Relaxed point defects in MoHf4C5 (C2/m)

Each is one defect in a periodic cell, named by the atoms that it adds and removes. Nearby atoms may have rearranged, and its site needn't be the most stable one. Unless it was free, the lattice is the bulk crystal's, which may come from another functional.

Cu in place of one Hf atom (C40CuHf31Mo8), relaxed in r2SCAN:
80
Lattice="3.9065 -6.4726 -6.8884 -3.9065 -6.4726 6.8884 -2.9246 0 -13.7753" pbc="T T T"
C -0.968 -9.691 -17.208
C -0.968 -3.25 -17.196
Cu 0.198 -6.457 -15.556
C -1.57 -8.054 -14.409
C -1.626 -4.826 -14.377
Mo -2.82 -6.598 -13.797
Mo -2.928 -3.11 -13.765
Mo -2.905 -12.923 -13.733
C 1.073 -6.436 -13.093
Hf -0.499 -4.876 -12.452
Hf -0.429 -8.072 -12.444
C -1.959 -9.72 -11.755
C -1.947 -6.487 -11.766
C -1.955 -3.217 -11.753
Hf -3.402 -11.334 -10.983
Hf -3.39 -8.103 -11.024
Hf 1.995 -6.475 -10.994
Hf -3.417 -4.842 -11.041
Hf -3.406 -1.601 -11.005
C 0.495 -8.084 -10.341
C -4.867 -6.47 -10.324
C 0.484 -4.852 -10.324
Hf -0.991 -6.466 -9.653
Hf -0.98 -3.24 -9.663
Hf -0.969 -9.697 -9.628
C -2.387 -11.313 -8.888
C -2.422 -8.086 -8.893
C 2.936 -6.463 -8.913
C -2.431 -4.844 -8.9
C -2.386 -1.638 -8.868
Hf 1.428 -4.852 -8.251
Hf -3.905 -9.758 -8.223
Hf 1.47 -8.071 -8.25
Hf -3.926 -6.467 -8.238
Hf -3.926 -3.199 -8.239
C -0.035 -9.66 -7.561
C -0.053 -3.23 -7.552
C -5.402 -8.108 -7.545
C -0.05 -6.489 -7.547
C -5.411 -4.835 -7.547
Mo -1.461 -1.665 -6.969
Mo -1.576 -11.481 -6.882
Mo -1.424 -8.016 -6.937
Mo -1.511 -4.8 -6.905
C -2.889 -9.745 -6.219
C 2.484 -8.092 -6.208
C -2.875 -6.468 -6.221
C 2.491 -4.838 -6.21
C -2.883 -3.233 -6.227
Hf 0.975 -9.693 -5.53
Hf -4.36 -8.093 -5.523
Hf 0.997 -6.457 -5.516
Hf -4.375 -4.843 -5.52
Hf 0.982 -3.23 -5.501
C -0.496 -11.338 -4.863
C -0.498 -8.082 -4.863
C -5.861 -6.47 -4.856
C -0.499 -4.845 -4.858
C -0.475 -1.622 -4.841
Hf -1.937 -9.714 -4.165
Hf -1.931 -6.462 -4.135
Hf -1.922 -3.234 -4.131
C 1.928 -6.472 -3.486
C -3.401 -8.091 -3.448
C -3.407 -4.85 -3.433
Hf 0.475 -11.316 -2.731
Hf 0.495 -8.071 -2.744
Hf -4.892 -6.467 -2.735
Hf 0.501 -4.878 -2.689
Hf 0.491 -1.617 -2.734
C -0.968 -9.718 -2.009
C -0.958 -6.483 -2.007
C -0.969 -3.221 -2.003
Hf -2.441 -8.097 -1.355
Hf -2.45 -4.838 -1.327
C -3.96 -6.482 -0.663
Mo -0.049 -9.828 0.039
C -1.414 -8.109 0.677
C -1.46 -4.828 0.694
Hf -2.906 -6.466 1.371

Cu in place of one Mo atom (C40CuHf32Mo7), relaxed in r2SCAN:
80
Lattice="3.9065 -6.4726 -6.8884 -3.9065 -6.4726 6.8884 -2.9246 0 -13.7753" pbc="T T T"
C -0.968 -3.239 -17.216
Hf 0.003 -6.482 -15.155
C -1.492 -4.89 -14.451
C -1.498 -8.075 -14.449
Mo -2.924 -9.752 -13.774
Mo -2.915 -6.46 -13.777
C 1.036 -6.478 -13.105
Hf -0.47 -8.096 -12.425
Hf -0.471 -4.854 -12.428
C -1.952 -9.709 -11.762
C -1.96 -6.475 -11.763
C -1.954 -3.238 -11.764
Hf -3.385 -11.34 -11.053
Hf -3.381 -1.61 -11.061
Hf -3.404 -8.096 -11.02
Hf 1.953 -6.473 -11.03
Hf -3.404 -4.856 -11.026
C 0.488 -8.097 -10.332
C -4.88 -6.478 -10.313
C 0.485 -4.853 -10.336
C -4.876 -3.238 -10.332
Hf -0.975 -9.712 -9.635
Hf -0.985 -6.476 -9.632
Hf -0.978 -3.238 -9.634
C 2.908 -6.468 -8.963
C -2.417 -11.337 -8.905
C -2.432 -8.096 -8.9
C -2.431 -4.86 -8.902
C -2.419 -1.616 -8.909
Hf -3.893 -9.748 -8.261
Hf -3.899 -3.217 -8.259
Hf 1.47 -8.085 -8.24
Hf -3.934 -6.478 -8.234
Hf 1.464 -4.863 -8.243
C -0.045 -9.712 -7.551
C -5.405 -8.209 -7.551
C -0.043 -6.476 -7.551
C -5.372 -4.762 -7.568
C -0.047 -3.241 -7.553
Mo -1.457 -11.36 -6.887
Mo -1.461 -8.116 -6.885
Mo -1.458 -4.857 -6.887
Mo -1.459 -1.597 -6.885
C -2.874 -9.711 -6.222
C 2.489 -8.21 -6.223
C -2.876 -6.477 -6.223
C 2.455 -4.762 -6.206
C -2.873 -3.24 -6.22
Hf 0.973 -9.748 -5.512
Hf -4.391 -8.085 -5.534
Hf 1.014 -6.477 -5.539
Hf -4.383 -4.863 -5.53
Hf 0.98 -3.217 -5.513
C -0.5 -11.337 -4.867
C -0.486 -8.096 -4.873
C -0.487 -4.86 -4.871
C -0.499 -1.616 -4.865
C -5.827 -6.468 -4.809
Hf -1.945 -9.712 -4.138
Hf -1.934 -6.476 -4.141
Hf -1.94 -3.239 -4.139
C 1.962 -6.478 -3.46
C -3.407 -8.097 -3.44
C -3.403 -4.853 -3.438
Hf 0.486 -8.095 -2.754
Hf 0.467 -11.339 -2.72
Hf -4.87 -6.473 -2.742
Hf 0.486 -4.857 -2.748
Hf 0.463 -1.61 -2.71
C -0.967 -9.709 -2.01
C -0.957 -6.475 -2.01
C -0.965 -3.238 -2.007
Hf -2.448 -8.095 -1.347
Hf -2.446 -4.854 -1.344
C -3.953 -6.478 -0.667
Cu 0 -12.54 -0.009
Mo -0.003 -3.131 0.004
C -1.421 -8.078 0.676
C -1.426 -4.886 0.679
Hf -2.918 -6.481 1.381

Cu in place of one C atom (C39CuHf32Mo8), relaxed in r2SCAN:
80
Lattice="3.9065 -6.4726 -6.8884 -3.9065 -6.4726 6.8884 -2.9246 0 -13.7753" pbc="T T T"
C -0.971 -6.471 -17.215
Hf -0.007 -6.471 -15.119
C -1.513 -8.094 -14.438
C -1.513 -4.848 -14.438
C 1.029 -6.471 -13.104
Hf -0.459 -8.071 -12.412
Hf -0.459 -4.871 -12.412
C -1.953 -9.706 -11.746
C -1.947 -6.471 -11.744
C -1.953 -3.236 -11.746
Hf -3.39 -8.089 -11.051
Hf -3.39 -4.852 -11.051
Hf -3.419 -11.333 -11.008
Hf 1.963 -6.471 -11.034
Hf -3.418 -1.608 -11.008
C -4.875 -9.709 -10.332
C 0.494 -8.088 -10.333
C 0.494 -4.854 -10.332
C -4.875 -3.232 -10.332
Hf -0.986 -9.709 -9.643
Hf -1.005 -6.471 -9.591
Hf -0.986 -3.233 -9.643
C -2.435 -11.329 -8.894
C -2.429 -8.099 -8.889
C 2.933 -6.471 -8.911
C -2.429 -4.843 -8.888
C -2.435 -1.613 -8.894
Hf -4.047 -6.471 -8.363
Hf 1.461 -8.079 -8.257
Hf 1.461 -4.863 -8.257
Hf -3.917 -9.694 -8.244
Hf -3.917 -3.248 -8.243
C 0.002 -9.74 -7.57
C -5.42 -8.095 -7.562
C -0.041 -6.471 -7.554
C -5.42 -4.847 -7.562
C 0.003 -3.202 -7.57
Mo -1.463 -11.281 -6.872
Mo -1.331 -8.341 -6.93
Mo 3.887 -6.471 -6.893
Mo -1.331 -4.601 -6.93
Mo -1.462 -1.66 -6.872
Cu -2.708 -6.47 -6.301
C -2.88 -9.71 -6.216
C 2.499 -8.083 -6.222
C 2.499 -4.858 -6.222
C -2.88 -3.232 -6.216
Hf 1.036 -9.718 -5.519
Hf -4.481 -8.163 -5.489
Hf 0.963 -6.471 -5.541
Hf -4.481 -4.778 -5.489
Hf 1.036 -3.223 -5.519
C -0.496 -11.327 -4.877
C -0.494 -8.102 -4.879
C -5.874 -6.471 -4.857
C -0.495 -4.84 -4.879
C -0.496 -1.615 -4.877
Hf -1.94 -9.697 -4.135
Hf -1.941 -3.245 -4.136
Hf -1.899 -6.471 -3.96
C -3.416 -8.084 -3.442
C -3.416 -4.858 -3.443
Hf 0.452 -11.312 -2.758
Hf 0.452 -1.63 -2.758
Hf 0.494 -8.1 -2.739
Hf -4.893 -6.471 -2.737
Hf 0.494 -4.842 -2.739
C -0.963 -9.709 -2.019
C -0.956 -6.471 -2.011
C -0.963 -3.232 -2.019
Hf -2.452 -8.099 -1.335
Hf -2.452 -4.843 -1.335
C -3.96 -6.471 -0.659
Mo 0.014 -9.721 -0.026
Mo -0.036 -6.47 -0.005
Mo 0.015 -3.222 -0.026
C -1.416 -8.07 0.674
C -1.416 -4.872 0.674
Hf -2.929 -6.471 1.348
C -1.961 -6.471 3.438
